Relaxed structures from a DFT study of atomic Cl adsorbed on fluorinated rutile TiO2(110), with 5.2 terminal F and 5.2 bridging F per nm²

They can include metastable forms and reference structures, such as a clean host or a free molecule. Learned potentials proposed many of the starting structures, and made any amorphous part.

A slab (ClF12H12O72Ti36, net moment 1 μB), relaxed in r2SCAN+rVV10 with the first 54 atoms held:
133
Lattice="10.9719 0 0 3.3121 10.4601 0 0 0 28" pbc="T T F"
H 0.694 0.504 5
H 3.074 2.247 5
H 5.455 3.991 5
H 7.835 5.734 5
H 10.216 7.477 5
H 12.597 9.221 5
H 6.2 1.511 5.433
O 2.484 1.582 5.391
O 4.865 3.325 5.391
H 8.581 3.255 5.433
H 10.962 4.998 5.433
O 7.245 5.068 5.391
H 2.371 6.741 5.433
O 9.626 6.812 5.391
H 4.751 8.485 5.433
O 12.007 8.555 5.391
H 7.132 10.228 5.433
O 3.415 10.299 5.391
O 6.676 0.872 6.001
O 9.057 2.615 6.001
O 11.438 4.358 6.001
O 2.846 6.102 6.001
O 5.227 7.845 6.001
O 7.608 9.588 6.001
Ti 0 0 7.27
Ti 5.486 0 7.27
O 9.032 0.152 7.27
O 4.321 1.591 7.27
Ti 2.381 1.743 7.27
Ti 7.867 1.743 7.27
O 11.413 1.895 7.27
O 6.701 3.335 7.27
Ti 4.761 3.487 7.27
Ti 10.247 3.487 7.27
O 2.821 3.639 7.27
O 9.082 5.078 7.27
Ti 1.656 5.23 7.27
Ti 7.142 5.23 7.27
O 5.202 5.382 7.27
O 11.463 6.821 7.27
Ti 4.037 6.973 7.27
Ti 9.523 6.973 7.27
O 7.583 7.125 7.27
O 2.871 8.565 7.27
Ti 6.417 8.717 7.27
Ti 11.903 8.717 7.27
O 9.963 8.869 7.27
O 5.252 10.308 7.27
O 6.676 0.872 8.538
O 9.057 2.615 8.538
O 11.438 4.358 8.538
O 2.846 6.102 8.538
O 5.227 7.845 8.538
O 7.608 9.588 8.538
O 2.405 1.718 9.284
O 4.787 3.468 9.271
O 7.167 5.218 9.267
O 9.544 6.959 9.267
O 11.932 8.699 9.271
O 3.347 10.442 9.284
Ti 8.348 6.098 10.427
O 8.622 0.696 10.479
Ti 1.215 0.854 10.548
Ti 6.707 0.858 10.548
O 11.01 2.457 10.519
O 7.119 2.745 10.51
O 2.437 4.202 10.479
Ti 5.903 4.277 10.534
O 9.516 4.498 10.538
O 4.804 5.944 10.509
Ti 2.86 6.076 10.548
O 11.91 6.255 10.51
O 7.184 7.683 10.513
Ti 5.236 7.823 10.545
Ti 10.822 7.88 10.534
O 9.559 9.426 10.508
Ti 7.636 9.581 10.544
O 4.761 0.999 10.553
Ti 3.549 2.585 10.639
Ti 9.085 2.613 10.586
Ti 11.441 4.339 10.587
O 3.315 7.975 10.553
Ti 13.144 9.612 10.639
O 5.695 9.716 10.558
O 2.397 1.742 11.829
O 4.769 3.5 11.818
O 7.157 5.237 11.806
O 9.527 6.972 11.806
O 11.904 8.725 11.818
O 3.324 10.456 11.829
O 8.985 2.495 12.431
O 11.586 4.399 12.431
O 6.744 0.845 12.519
O 2.863 6.038 12.519
O 5.258 7.789 12.515
O 7.664 9.55 12.515
Ti 7.148 5.232 13.641
Ti 9.534 6.979 13.641
Ti 5.512 0.095 13.744
Ti 8.028 1.819 13.726
Ti 12.519 5.108 13.726
Ti 3.951 6.987 13.745
Ti 6.416 8.732 13.718
O 4.409 1.56 13.768
O 6.733 3.307 13.779
O 9.091 5.08 13.781
O 11.493 6.792 13.78
O 2.888 8.481 13.768
O 5.322 10.227 13.775
O 9.04 0.16 13.891
O 11.493 1.801 13.892
O 2.825 3.644 13.891
O 5.239 5.374 13.881
O 7.596 7.122 13.855
O 9.973 8.841 13.881
Ti 0.02 0.063 13.971
Ti 2.329 1.753 13.971
Ti 4.802 3.505 14.009
Ti 11.887 8.694 14.01
F 6.701 0.864 15.027
F 2.859 6.085 15.027
F 5.237 7.825 15.011
F 7.636 9.582 15.011
F 8.996 2.779 15.168
F 11.313 4.475 15.168
F 2.533 1.619 15.712
Ti 9.414 4.638 15.679
F 7.555 4.954 15.713
F 9.674 6.506 15.714
F 3.399 10.288 15.711
F 4.842 3.405 15.753
F 11.97 8.627 15.754
Cl 9.72 4.219 17.8

A slab (ClF12H12O72Ti36, net moment 1 μB), relaxed in r2SCAN+rVV10 with the first 54 atoms held:
133
Lattice="10.9719 0 0 3.3121 10.4601 0 0 0 28" pbc="T T F"
H 0.694 0.504 5
H 3.074 2.247 5
H 5.455 3.991 5
H 7.835 5.734 5
H 10.216 7.477 5
H 12.597 9.221 5
H 6.2 1.511 5.433
O 2.484 1.582 5.391
O 4.865 3.325 5.391
H 8.581 3.255 5.433
H 10.962 4.998 5.433
O 7.245 5.068 5.391
H 2.371 6.741 5.433
O 9.626 6.812 5.391
H 4.751 8.485 5.433
O 12.007 8.555 5.391
H 7.132 10.228 5.433
O 3.415 10.299 5.391
O 6.676 0.872 6.001
O 9.057 2.615 6.001
O 11.438 4.358 6.001
O 2.846 6.102 6.001
O 5.227 7.845 6.001
O 7.608 9.588 6.001
Ti 0 0 7.27
Ti 5.486 0 7.27
O 9.032 0.152 7.27
O 4.321 1.591 7.27
Ti 2.381 1.743 7.27
Ti 7.867 1.743 7.27
O 11.413 1.895 7.27
O 6.701 3.335 7.27
Ti 4.761 3.487 7.27
Ti 10.247 3.487 7.27
O 2.821 3.639 7.27
O 9.082 5.078 7.27
Ti 1.656 5.23 7.27
Ti 7.142 5.23 7.27
O 5.202 5.382 7.27
O 11.463 6.821 7.27
Ti 4.037 6.973 7.27
Ti 9.523 6.973 7.27
O 7.583 7.125 7.27
O 2.871 8.565 7.27
Ti 6.417 8.717 7.27
Ti 11.903 8.717 7.27
O 9.963 8.869 7.27
O 5.252 10.308 7.27
O 6.676 0.872 8.538
O 9.057 2.615 8.538
O 11.438 4.358 8.538
O 2.846 6.102 8.538
O 5.227 7.845 8.538
O 7.608 9.588 8.538
O 2.408 1.739 9.296
O 4.782 3.479 9.31
O 7.16 5.219 9.303
O 9.549 6.969 9.308
O 11.915 8.701 9.29
O 3.331 10.45 9.298
O 8.626 0.719 10.533
Ti 1.254 0.897 10.466
Ti 6.68 0.866 10.475
O 11.004 2.461 10.53
Ti 9.074 2.595 10.477
O 2.411 4.208 10.545
Ti 5.953 4.339 10.527
Ti 11.442 4.353 10.476
O 4.79 5.956 10.543
Ti 2.86 6.083 10.475
O 7.171 7.698 10.54
Ti 5.231 7.843 10.477
O 3.308 7.982 10.546
O 9.552 9.439 10.546
Ti 13.045 9.532 10.484
Ti 7.622 9.569 10.475
O 5.686 9.723 10.543
O 4.758 1.004 10.557
O 7.142 2.745 10.555
O 9.521 4.488 10.552
Ti 8.309 6.064 10.616
O 11.9 6.232 10.558
Ti 10.657 7.783 10.599
Ti 3.602 2.617 10.682
O 0.02 0 11.83
O 2.381 1.728 11.841
O 4.777 3.483 11.847
O 7.161 5.229 11.841
O 9.531 6.964 11.85
O 11.935 8.724 11.835
O 6.696 0.855 12.526
O 9.085 2.605 12.53
O 11.452 4.329 12.533
O 2.86 6.094 12.526
O 5.25 7.843 12.53
O 7.607 9.579 12.533
Ti 3.321 10.446 13.609
Ti 5.468 0.033 13.711
Ti 7.901 1.708 13.711
Ti 10.23 3.517 13.73
Ti 1.703 5.174 13.711
Ti 4.034 6.989 13.711
Ti 6.462 8.663 13.731
O 9.049 0.183 13.796
O 4.355 1.551 13.797
O 6.727 3.301 13.808
O 2.813 3.655 13.803
O 9.124 5.042 13.812
O 5.199 5.388 13.813
O 11.489 6.798 13.819
O 7.582 7.148 13.817
O 2.927 8.544 13.792
Ti 11.881 8.679 13.831
O 9.97 8.873 13.824
O 11.397 1.87 13.891
Ti 4.781 3.479 13.946
Ti 7.125 5.196 13.916
O 5.244 10.273 13.886
Ti 2.349 1.698 13.961
Ti 9.547 6.969 13.969
F 6.698 0.857 15.027
F 9.056 2.611 15.039
F 11.457 4.352 15.037
F 2.858 6.101 15.028
F 5.242 7.819 15.04
F 7.626 9.584 15.037
F 12.039 8.791 15.64
F 2.495 1.799 15.703
F 4.771 3.467 15.697
F 7.177 5.229 15.673
F 9.532 6.954 15.72
Cl 13.825 10.11 16.48
F 0.743 0.537 17.156

A slab (ClF12H12O72Ti36, net moment 1 μB), relaxed in r2SCAN+rVV10 with the first 54 atoms held:
133
Lattice="10.9719 0 0 3.3121 10.4601 0 0 0 28" pbc="T T F"
H 0.694 0.504 5
H 3.074 2.247 5
H 5.455 3.991 5
H 7.835 5.734 5
H 10.216 7.477 5
H 12.597 9.221 5
H 6.2 1.511 5.433
O 2.484 1.582 5.391
O 4.865 3.325 5.391
H 8.581 3.255 5.433
H 10.962 4.998 5.433
O 7.245 5.068 5.391
H 2.371 6.741 5.433
O 9.626 6.812 5.391
H 4.751 8.485 5.433
O 12.007 8.555 5.391
H 7.132 10.228 5.433
O 3.415 10.299 5.391
O 6.676 0.872 6.001
O 9.057 2.615 6.001
O 11.438 4.358 6.001
O 2.846 6.102 6.001
O 5.227 7.845 6.001
O 7.608 9.588 6.001
Ti 0 0 7.27
Ti 5.486 0 7.27
O 9.032 0.152 7.27
O 4.321 1.591 7.27
Ti 2.381 1.743 7.27
Ti 7.867 1.743 7.27
O 11.413 1.895 7.27
O 6.701 3.335 7.27
Ti 4.761 3.487 7.27
Ti 10.247 3.487 7.27
O 2.821 3.639 7.27
O 9.082 5.078 7.27
Ti 1.656 5.23 7.27
Ti 7.142 5.23 7.27
O 5.202 5.382 7.27
O 11.463 6.821 7.27
Ti 4.037 6.973 7.27
Ti 9.523 6.973 7.27
O 7.583 7.125 7.27
O 2.871 8.565 7.27
Ti 6.417 8.717 7.27
Ti 11.903 8.717 7.27
O 9.963 8.869 7.27
O 5.252 10.308 7.27
O 6.676 0.872 8.538
O 9.057 2.615 8.538
O 11.438 4.358 8.538
O 2.846 6.102 8.538
O 5.227 7.845 8.538
O 7.608 9.588 8.538
O 2.406 1.734 9.279
O 4.787 3.478 9.279
O 7.168 5.221 9.28
O 9.546 6.963 9.281
O 11.928 8.707 9.279
O 3.337 10.45 9.28
O 8.62 0.722 10.528
Ti 6.681 0.849 10.498
O 4.761 0.997 10.544
O 11.001 2.466 10.528
Ti 9.057 2.6 10.499
O 7.142 2.741 10.545
O 2.409 4.209 10.529
Ti 11.443 4.336 10.498
O 9.522 4.484 10.545
O 4.79 5.952 10.527
Ti 2.848 6.085 10.5
O 11.903 6.227 10.546
O 7.17 7.695 10.529
Ti 5.231 7.823 10.501
O 3.312 7.971 10.545
O 9.551 9.439 10.527
Ti 7.608 9.572 10.498
O 5.692 9.714 10.546
Ti 1.159 0.825 10.573
Ti 3.539 2.568 10.574
Ti 5.918 4.31 10.57
Ti 8.304 6.059 10.567
Ti 10.684 7.799 10.579
Ti 13.063 9.543 10.57
O 2.395 1.737 11.82
O 4.777 3.478 11.819
O 7.156 5.223 11.823
O 9.538 6.965 11.821
O 11.918 8.708 11.82
O 3.327 10.452 11.82
O 6.699 0.849 12.52
O 9.081 2.594 12.521
O 11.46 4.336 12.521
O 2.872 6.082 12.523
O 5.247 7.818 12.521
O 7.633 9.568 12.518
Ti 7.936 1.658 13.711
Ti 10.319 3.399 13.715
Ti 1.724 5.147 13.71
Ti 4.105 6.888 13.727
Ti 6.486 8.631 13.707
Ti 8.864 10.377 13.714
O 9.034 0.161 13.779
O 4.36 1.545 13.79
O 11.414 1.905 13.78
O 6.743 3.291 13.787
O 2.826 3.649 13.784
O 9.122 5.035 13.796
O 5.201 5.39 13.791
O 11.502 6.778 13.796
O 7.584 7.134 13.781
O 2.91 8.521 13.798
O 9.964 8.878 13.782
O 5.293 10.266 13.79
Ti 2.442 1.67 13.903
Ti 4.821 3.414 13.904
Ti 7.207 5.152 13.882
Ti 9.581 6.903 13.907
Ti 11.962 8.644 13.904
Ti 3.373 10.384 13.901
F 6.697 0.855 15.018
F 9.077 2.596 15.019
F 11.459 4.34 15.019
F 2.859 6.085 15.021
F 5.247 7.844 15.013
F 7.628 9.569 15.016
F 7.144 5.23 15.65
F 10.973 0.014 15.652
F 2.381 1.753 15.654
F 4.778 3.466 15.655
F 9.522 6.985 15.658
F 11.902 8.73 15.655
Cl 5.339 5.959 17.618

A slab (F12H12O72Ti36), relaxed in r2SCAN+rVV10 with the first 54 atoms held:
132
Lattice="10.9719 0 0 3.3121 10.4601 0 0 0 28" pbc="T T F"
H 0.694 0.504 5
H 3.074 2.247 5
H 5.455 3.991 5
H 7.835 5.734 5
H 10.216 7.477 5
H 12.597 9.221 5
H 6.2 1.511 5.433
O 2.484 1.582 5.391
O 4.865 3.325 5.391
H 8.581 3.255 5.433
H 10.962 4.998 5.433
O 7.245 5.068 5.391
H 2.371 6.741 5.433
O 9.626 6.812 5.391
H 4.751 8.485 5.433
O 12.007 8.555 5.391
H 7.132 10.228 5.433
O 3.415 10.299 5.391
O 6.676 0.872 6.001
O 9.057 2.615 6.001
O 11.438 4.358 6.001
O 2.846 6.102 6.001
O 5.227 7.845 6.001
O 7.608 9.588 6.001
Ti 0 0 7.27
Ti 5.486 0 7.27
O 9.032 0.152 7.27
O 4.321 1.591 7.27
Ti 2.381 1.743 7.27
Ti 7.867 1.743 7.27
O 11.413 1.895 7.27
O 6.701 3.335 7.27
Ti 4.761 3.487 7.27
Ti 10.247 3.487 7.27
O 2.821 3.639 7.27
O 9.082 5.078 7.27
Ti 1.656 5.23 7.27
Ti 7.142 5.23 7.27
O 5.202 5.382 7.27
O 11.463 6.821 7.27
Ti 4.037 6.973 7.27
Ti 9.523 6.973 7.27
O 7.583 7.125 7.27
O 2.871 8.565 7.27
Ti 6.417 8.717 7.27
Ti 11.903 8.717 7.27
O 9.963 8.869 7.27
O 5.252 10.308 7.27
O 6.676 0.872 8.538
O 9.057 2.615 8.538
O 11.438 4.358 8.538
O 2.846 6.102 8.538
O 5.227 7.845 8.538
O 7.608 9.588 8.538
O 2.405 1.715 9.303
O 4.783 3.463 9.284
O 7.168 5.215 9.284
O 9.546 6.957 9.284
O 11.937 8.701 9.284
O 3.349 10.442 9.303
Ti 8.35 6.097 10.42
O 8.616 0.696 10.487
Ti 1.22 0.848 10.531
Ti 6.709 0.858 10.505
O 11.007 2.461 10.531
O 7.12 2.744 10.523
O 2.439 4.207 10.488
Ti 5.893 4.264 10.523
O 4.802 5.945 10.515
Ti 2.858 6.073 10.506
O 11.91 6.252 10.523
O 7.184 7.682 10.517
Ti 5.237 7.817 10.524
Ti 10.837 7.885 10.523
O 9.559 9.428 10.515
Ti 7.64 9.577 10.523
O 4.759 0.993 10.569
Ti 9.089 2.608 10.58
Ti 11.443 4.333 10.58
O 9.515 4.498 10.566
O 3.321 7.974 10.57
O 5.698 9.711 10.577
Ti 3.544 2.583 10.655
Ti 13.148 9.616 10.655
O 2.395 1.746 11.849
O 4.774 3.495 11.834
O 7.141 5.251 11.829
O 9.518 6.991 11.829
O 11.907 8.719 11.834
O 3.32 10.458 11.849
O 8.982 2.473 12.45
O 6.74 0.837 12.532
O 11.607 4.395 12.45
O 2.872 6.039 12.533
O 5.281 7.77 12.537
O 7.675 9.522 12.537
Ti 7.034 5.255 13.628
Ti 9.545 7.093 13.629
Ti 5.506 0.081 13.729
Ti 7.995 1.78 13.694
O 9.165 4.979 13.675
Ti 12.566 5.127 13.694
Ti 3.965 6.988 13.729
Ti 6.402 8.749 13.728
O 4.399 1.553 13.77
O 6.742 3.317 13.8
O 11.48 6.787 13.801
O 2.897 8.488 13.771
O 5.324 10.224 13.771
O 9.039 0.142 13.911
O 11.483 1.813 13.899
O 2.842 3.639 13.912
O 5.219 5.362 13.887
O 7.637 7.065 13.911
O 9.99 8.856 13.887
Ti 10.982 0.079 13.955
Ti 2.316 1.767 13.956
Ti 4.801 3.434 14.01
Ti 11.955 8.674 14.01
F 6.676 0.848 15.036
F 2.881 6.104 15.037
F 5.247 7.815 15.023
F 7.642 9.569 15.023
F 9.03 2.71 15.23
F 11.367 4.423 15.231
Ti 9.456 4.579 15.301
F 2.529 1.605 15.7
F 7.653 4.893 15.706
F 9.702 6.393 15.707
F 3.412 10.288 15.699
F 4.858 3.395 15.76
F 11.975 8.609 15.76
